Relaxed surfaces of Co3Fe7Al10 (P2/m)

Miller indices refer to the conventional cell with roughly a = 6.3 Å, b = 2.8 Å, c = 12.6 Å, beta = 90.0°. A slab's termination, or an adsorbate's site, needn't be the most stable one. Unless it was free, the lattice is the bulk crystal's, which may come from another functional.

A (106) slab (60 Al, 18 Co and 42 Fe atoms, net moment 43 μB), relaxed in PBEsol:
120
Lattice="2.8271 0 0 0 40.197 0 0 0 24.2062" pbc="T T F"
Al 1.414 2.242 6.631
Al 1.414 5.974 6.66
Al 1.414 14.231 6.711
Al 1.414 26.233 6.705
Al 1.414 30.029 6.699
Al 1.414 17.985 6.792
Al 1.414 38.386 6.784
Al 1.414 10.077 7.044
Fe 0 0.245 7.102
Co 0 4.102 7.091
Al 1.414 22.09 7.126
Co 0 28.131 7.077
Al 1.414 34.175 7.091
Fe 0 7.952 7.229
Fe 0 12.221 7.215
Co 0 16.1 7.185
Fe 0 36.331 7.243
Fe 0 19.97 7.339
Fe 0 24.228 7.266
Fe 0 32.034 7.254
Fe 0 1.904 8.798
Fe 0 6.14 8.852
Fe 0 13.997 8.878
Fe 0 26.024 8.868
Fe 0 30.243 8.863
Fe 0 38.052 8.885
Al 1.414 4.025 9.014
Fe 0 18.19 8.972
Al 1.414 28.135 8.992
Co 0 10.062 9.095
Al 1.414 16.104 9.106
Co 0 34.155 9.147
Al 1.414 40.067 9.067
Al 1.414 8.125 9.223
Al 1.414 11.999 9.197
Co 0 22.099 9.182
Al 1.414 20.17 9.333
Al 1.414 24.032 9.26
Al 1.414 32.232 9.252
Al 1.414 36.076 9.253
Al 1.414 2 10.94
Fe 0 4.022 11.012
Al 1.414 6.03 11.046
Al 1.414 14.08 11.04
Al 1.414 26.124 11.012
Co 0 28.14 10.971
Al 1.414 30.152 11.009
Al 1.414 38.141 11.024
Co 0 40.169 10.991
Al 1.414 10.049 11.121
Fe 0 12.073 11.118
Co 0 16.098 11.096
Al 1.414 18.107 11.148
Fe 0 8.026 11.164
Al 1.414 22.115 11.22
Fe 0 24.121 11.193
Fe 0 32.153 11.194
Al 1.414 34.155 11.205
Fe 0 36.149 11.194
Fe 0 20.106 11.272
Fe 0 2.001 12.934
Fe 0 14.08 13.042
Fe 0 26.155 13.012
Al 1.414 28.149 13.001
Fe 0 30.15 13.012
Fe 0 38.182 13.014
Al 1.414 40.188 12.986
Al 1.414 3.999 13.058
Co 0 6.008 13.111
Fe 0 10.034 13.088
Al 1.414 12.058 13.085
Al 1.414 8.026 13.166
Al 1.414 16.077 13.16
Fe 0 18.085 13.194
Co 0 22.135 13.215
Al 1.414 24.163 13.182
Al 1.414 32.151 13.198
Co 0 34.163 13.236
Al 1.414 36.18 13.194
Al 1.414 20.106 13.267
Al 1.414 1.937 14.873
Al 1.414 38.272 14.946
Co 0 0.007 15.024
Al 1.414 10.107 15.01
Al 1.414 13.982 14.983
Al 1.414 26.228 14.953
Al 1.414 30.072 14.954
Al 1.414 6.003 15.1
Co 0 12.045 15.112
Al 1.414 22.236 15.14
Co 0 28.148 15.059
Fe 0 3.917 15.234
Al 1.414 18.081 15.192
Al 1.414 34.168 15.215
Fe 0 8.109 15.328
Fe 0 24.252 15.321
Fe 0 32.06 15.343
Fe 0 36.279 15.338
Fe 0 15.966 15.354
Fe 0 20.203 15.408
Fe 0 2.137 16.868
Fe 0 38.075 16.94
Co 0 6.007 17.021
Fe 0 9.886 16.992
Fe 0 14.155 16.977
Fe 0 25.972 16.963
Fe 0 30.269 16.953
Al 1.414 0.016 17.08
Co 0 18.004 17.115
Fe 0 21.862 17.105
Al 1.414 28.129 17.116
Co 0 34.172 17.129
Al 1.414 12.03 17.163
Al 1.414 4.121 17.414
Al 1.414 23.918 17.422
Al 1.414 7.875 17.495
Al 1.414 16.132 17.546
Al 1.414 32.275 17.507
Al 1.414 36.07 17.501
Al 1.414 19.865 17.576

A (11-4) slab (60 Al, 18 Co and 42 Fe atoms, net moment 39.3 μB), relaxed in PBEsol:
120
Lattice="6.9567 0 0 2.3657 16.3835 0 0 0 24.1716" pbc="T T F"
Al 0.967 1.088 6.79
Al 0.988 6.031 6.808
Al 7.966 10.955 6.788
Al 3.311 12.532 6.768
Al 3.432 2.641 6.909
Al 5.638 4.224 6.91
Al 3.436 7.567 6.908
Al 5.659 9.095 6.923
Al 5.788 14.104 6.908
Al 7.981 15.736 6.892
Fe 3.239 0.198 7.214
Co 5.684 1.77 7.158
Fe 1.09 3.563 7.206
Fe 3.268 5.118 7.215
Co 5.678 6.649 7.163
Fe 8.065 8.518 7.208
Fe 3.338 10.06 7.207
Fe 5.573 11.634 7.207
Co 8.061 13.306 7.155
Fe 3.428 15.008 7.202
Fe 2.342 1.565 8.927
Fe 7.039 4.844 8.914
Fe 2.371 6.478 8.933
Fe 7.062 9.788 8.909
Fe 2.41 11.394 8.916
Fe 4.687 13.016 8.902
Fe 2.427 16.313 8.908
Al 4.688 0.818 9.128
Al 6.944 2.401 9.121
Co 4.651 3.285 9.062
Al 4.711 5.718 9.14
Al 6.969 7.321 9.113
Co 4.669 8.175 9.072
Al 7.044 12.292 9.108
Al 2.343 13.873 9.128
Co 6.998 14.764 9.058
Al 2.386 4.023 9.207
Al 2.408 8.937 9.203
Al 4.725 10.562 9.199
Al 4.727 15.486 9.204
Al 1.161 0.778 11.053
Fe 5.809 1.606 11.099
Al 3.508 2.427 11.074
Fe 1.187 3.225 11.089
Al 5.841 4.069 11.07
Co 3.522 4.894 11.109
Al 1.187 5.691 11.055
Fe 5.836 6.521 11.097
Al 3.526 7.334 11.086
Fe 1.21 8.142 11.091
Al 5.869 8.976 11.079
Co 3.537 9.803 11.127
Al 8.171 10.608 11.053
Fe 5.872 11.446 11.097
Al 3.542 12.252 11.06
Fe 8.173 13.076 11.103
Al 5.854 13.89 11.063
Fe 3.526 14.698 11.108
Al 8.181 15.546 11.06
Co 5.862 16.363 11.108
Co 2.334 1.603 13.044
Al 4.657 0.798 13.118
Al 6.959 2.43 13.093
Fe 4.662 3.264 13.081
Al 2.345 4.072 13.085
Fe 6.992 4.885 13.074
Al 4.685 5.715 13.117
Co 2.349 6.511 13.062
Al 6.987 7.336 13.102
Fe 4.684 8.181 13.082
Al 2.363 8.979 13.097
Fe 7.019 9.799 13.073
Al 4.71 10.628 13.119
Co 2.375 11.426 13.063
Al 7.012 12.244 13.112
Fe 4.711 13.091 13.063
Al 2.383 13.899 13.109
Fe 7.021 14.713 13.069
Al 4.696 15.538 13.112
Fe 2.365 16.343 13.075
Al 1.146 0.843 14.973
Al 3.463 2.469 14.969
Al 1.16 5.688 15.032
Al 3.486 7.382 14.965
Al 8.14 10.588 15.044
Al 3.51 12.304 14.968
Al 5.894 13.916 15.044
Co 1.202 3.23 15.1
Al 5.859 4.084 15.058
Co 1.22 8.121 15.109
Al 5.884 9.004 15.05
Co 8.196 13.025 15.114
Al 8.15 15.497 15.064
Fe 3.501 4.927 15.238
Fe 3.53 9.841 15.245
Fe 3.461 0.012 15.255
Fe 5.766 1.618 15.263
Fe 5.789 6.561 15.258
Fe 5.811 11.476 15.264
Fe 3.55 14.773 15.269
Fe 2.533 1.345 16.965
Fe 4.763 2.887 16.964
Co 7.15 4.756 17.008
Fe 2.603 6.288 16.957
Fe 4.782 7.842 16.966
Co 7.144 9.636 17.013
Fe 2.632 11.208 16.957
Fe 4.809 12.781 16.97
Co 7.133 14.483 17.016
Fe 2.664 16.155 16.965
Al 7.169 2.31 17.248
Al 2.436 3.838 17.264
Al 7.19 7.182 17.262
Al 2.44 8.765 17.262
Al 7.213 12.053 17.279
Al 2.449 13.685 17.264
Al 4.862 0.451 17.383
Al 4.883 5.375 17.363
Al 4.904 10.317 17.381
Al 4.926 15.257 17.403

A (212) slab (60 Al, 18 Co and 42 Fe atoms, net moment 39.3 μB), relaxed in PBEsol:
120
Lattice="8.5073 0 0 3.7615 13.3955 0 0 0 24.1766" pbc="T T F"
Al 7.679 1.215 6.806
Al 2.022 5.251 6.781
Al 9.593 7.893 6.776
Al 8.616 10.603 6.788
Al 3.106 2.538 6.906
Al 6.804 3.967 6.904
Al 5.927 6.536 6.919
Al 4.932 9.39 6.926
Al 4.018 11.91 6.913
Al 7.756 13.376 6.908
Co 8.276 5.922 7.15
Fe 1.546 0.612 7.215
Co 5.453 1.958 7.164
Fe 9.177 3.166 7.209
Fe 4.367 4.628 7.219
Fe 3.506 7.281 7.206
Fe 7.227 8.583 7.196
Fe 10.998 9.921 7.202
Co 6.387 11.368 7.162
Fe 10.099 12.535 7.214
Fe 0.023 0.026 8.933
Fe 7.611 2.686 8.919
Fe 2.848 4.052 8.926
Fe 1.942 6.722 8.89
Fe 5.701 8.053 8.935
Fe 9.461 9.374 8.898
Fe 8.547 12.059 8.918
Al 6.124 0.713 9.127
Co 3.736 1.315 9.068
Al 5.198 3.306 9.137
Al 8.954 4.729 9.126
Co 6.564 5.324 9.066
Al 8.038 7.309 9.114
Al 7.058 10.096 9.117
Co 4.679 10.711 9.076
Al 6.137 12.692 9.142
Al 1.459 2.02 9.205
Al 4.29 6.046 9.199
Al 3.337 8.728 9.191
Al 10.899 11.387 9.196
Al 2.348 5.372 11.048
Co 1.886 0.654 11.111
Al 8.024 1.351 11.055
Fe 5.658 2.013 11.105
Al 3.302 2.674 11.079
Fe 9.447 3.366 11.094
Al 7.075 4.01 11.077
Co 4.708 4.676 11.116
Fe 8.486 6.031 11.102
Al 6.132 6.695 11.083
Fe 3.771 7.371 11.117
Al 9.914 8.031 11.051
Fe 7.557 8.702 11.069
Al 5.196 9.37 11.081
Co 11.324 10.038 11.128
Al 8.961 10.722 11.053
Fe 6.596 11.382 11.105
Al 4.234 12.059 11.087
Fe 10.384 12.734 11.091
Al 8.019 13.385 11.075
Co 2.823 4.023 13.049
Co 8.5 0.012 13.065
Al 6.128 0.676 13.102
Fe 3.763 1.327 13.085
Al 1.406 2.003 13.09
Fe 7.551 2.679 13.071
Al 5.186 3.339 13.124
Al 8.951 4.691 13.095
Fe 6.59 5.359 13.108
Al 4.234 6.03 13.126
Fe 10.377 6.691 13.059
Al 8.015 7.366 13.094
Fe 5.662 8.03 13.075
Al 3.292 8.689 13.129
Co 9.44 9.385 13.061
Al 7.073 10.051 13.1
Fe 4.701 10.695 13.083
Al 10.845 11.387 13.098
Fe 8.49 12.048 13.071
Al 6.124 12.71 13.121
Al 8.011 1.369 15.035
Al 3.248 2.674 14.98
Al 2.303 5.334 14.985
Al 9.858 8.015 14.978
Al 8.949 10.756 15.039
Al 4.182 12.041 14.972
Al 8.024 13.348 15.049
Co 0.961 3.35 15.1
Al 7.09 3.965 15.059
Al 6.11 6.752 15.063
Co 7.584 8.738 15.11
Al 5.193 9.333 15.051
Co 10.411 12.747 15.109
Fe 1.856 0.639 15.244
Fe 8.447 6.008 15.241
Fe 5.6 2.002 15.258
Fe 4.687 4.687 15.278
Fe 3.699 7.339 15.287
Fe 11.3 10.009 15.25
Fe 6.537 11.375 15.258
Fe 0.333 0.054 16.961
Fe 4.049 1.526 16.963
Co 7.761 2.693 17.014
Fe 3.15 4.14 16.974
Fe 6.921 5.479 16.98
Fe 2.135 6.78 16.971
Co 5.872 8.139 17.027
Fe 9.781 9.433 16.957
Fe 4.971 10.895 16.968
Co 8.694 12.103 17.013
Al 6.391 0.686 17.268
Al 1.622 2.151 17.263
Al 9.216 4.671 17.25
Al 8.221 7.525 17.257
Al 7.344 10.094 17.273
Al 11.042 11.523 17.271
Al 5.532 3.458 17.389
Al 4.555 6.169 17.401
Al 3.618 8.811 17.396
Al 6.468 12.846 17.371

A (20-1) slab (40 Al, 12 Co and 28 Fe atoms, net moment 30.5 μB), relaxed in PBEsol with the first 30 atoms held:
80
Lattice="2.8271 0 0 0 26.2108 0 0 0 26.3087" pbc="T T F"
Al 1.414 14.336 10.92
Co 0 12.333 11.073
Al 1.414 10.331 11.226
Co 0 8.328 11.381
Al 1.414 6.327 11.536
Fe 0 4.323 11.683
Al 1.414 2.312 11.849
Fe 0 0.308 11.993
Al 1.414 24.515 12.156
Fe 0 22.507 12.298
Al 1.414 20.505 12.466
Fe 0 18.5 12.614
Al 1.414 16.495 12.763
Fe 0 14.493 12.931
Al 1.414 12.486 13.073
Fe 0 10.482 13.236
Al 1.414 8.477 13.38
Fe 0 6.467 13.546
Al 1.414 4.462 13.693
Co 0 2.461 13.847
Al 1.414 0.459 14.003
Co 0 24.667 14.156
Al 1.414 22.664 14.309
Co 0 20.662 14.464
Al 1.414 18.661 14.619
Fe 0 16.656 14.766
Al 1.414 14.646 14.932
Fe 0 12.641 15.076
Al 1.414 10.638 15.239
Fe 0 8.63 15.381
Al 1.414 9.688 7.037
Al 1.414 5.635 7.278
Fe 0 11.817 7.292
Al 1.414 1.805 7.546
Fe 0 7.681 7.519
Co 0 3.75 7.865
Al 1.414 24.229 7.914
Al 1.414 20.415 8.108
Co 0 26.17 8.125
Co 0 22.335 8.414
Al 1.414 16.302 8.652
Fe 0 18.427 8.714
Fe 0 14.211 8.764
Fe 0 10.269 9.065
Al 1.414 12.263 9.199
Fe 0 6.251 9.374
Al 1.414 8.272 9.445
Fe 0 2.184 9.734
Al 1.414 4.245 9.75
Al 1.414 0.147 10.041
Fe 0 24.321 10.094
Fe 0 20.228 10.28
Al 1.414 22.293 10.349
Co 0 16.298 10.716
Al 1.414 18.256 10.712
Al 1.414 6.618 15.506
Al 1.414 2.545 15.775
Fe 0 4.571 15.862
Fe 0 0.563 16.145
Al 1.414 24.753 16.081
Al 1.414 20.748 16.393
Fe 0 22.77 16.456
Al 1.414 16.745 16.676
Fe 0 18.769 16.789
Al 1.414 12.818 17.024
Co 0 14.805 16.983
Co 0 10.795 17.288
Co 0 6.874 17.416
Al 1.414 8.806 17.476
Fe 0 3.106 17.692
Fe 0 25.36 18.001
Al 1.414 5.087 18.051
Al 1.414 1.165 18.251
Fe 0 21.348 18.317
Al 1.414 23.387 18.548
Fe 0 17.293 18.619
Al 1.414 19.353 18.865
Fe 0 13.171 19.037
Al 1.414 15.216 19.035
Al 1.414 11.22 19.196

A (10-1) slab (20 Al, 6 Co and 14 Fe atoms, net moment 13.7 μB), relaxed in PBEsol with the first 16 atoms held:
40
Lattice="2.8271 0 0 0 14.2156 0 0 0 25.2117" pbc="T T F"
Co 0 0 10.472
Al 1.414 1.988 10.757
Co 0 3.977 11.039
Al 1.414 5.964 11.323
Fe 0 7.952 11.614
Al 1.414 9.951 11.888
Fe 0 11.939 12.182
Al 1.414 13.93 12.457
Fe 0 1.705 12.755
Al 1.414 3.696 13.024
Fe 0 5.686 13.314
Al 1.414 7.675 13.604
Fe 0 9.666 13.874
Al 1.414 11.656 14.171
Fe 0 13.648 14.446
Al 1.414 1.42 14.741
Fe 0 4.033 7.112
Al 1.414 6.151 7.056
Fe 0 8.148 7.708
Al 1.414 10.303 7.773
Fe 0 12.353 8.22
Al 1.414 0.218 8.396
Fe 0 2.275 8.672
Al 1.414 4.277 9.121
Fe 0 6.32 9.192
Al 1.414 8.289 9.72
Co 0 10.26 9.854
Al 1.414 12.229 10.244
Fe 0 3.462 15.218
Al 1.414 5.497 15.214
Co 0 7.413 15.633
Al 1.414 9.387 15.818
Co 0 11.392 16.207
Al 1.414 13.372 16.517
Co 0 1.1 16.639
Fe 0 4.9 17.12
Al 1.414 2.873 17.359
Al 1.414 6.914 17.661
Fe 0 8.938 17.804
Al 1.414 10.865 18.087
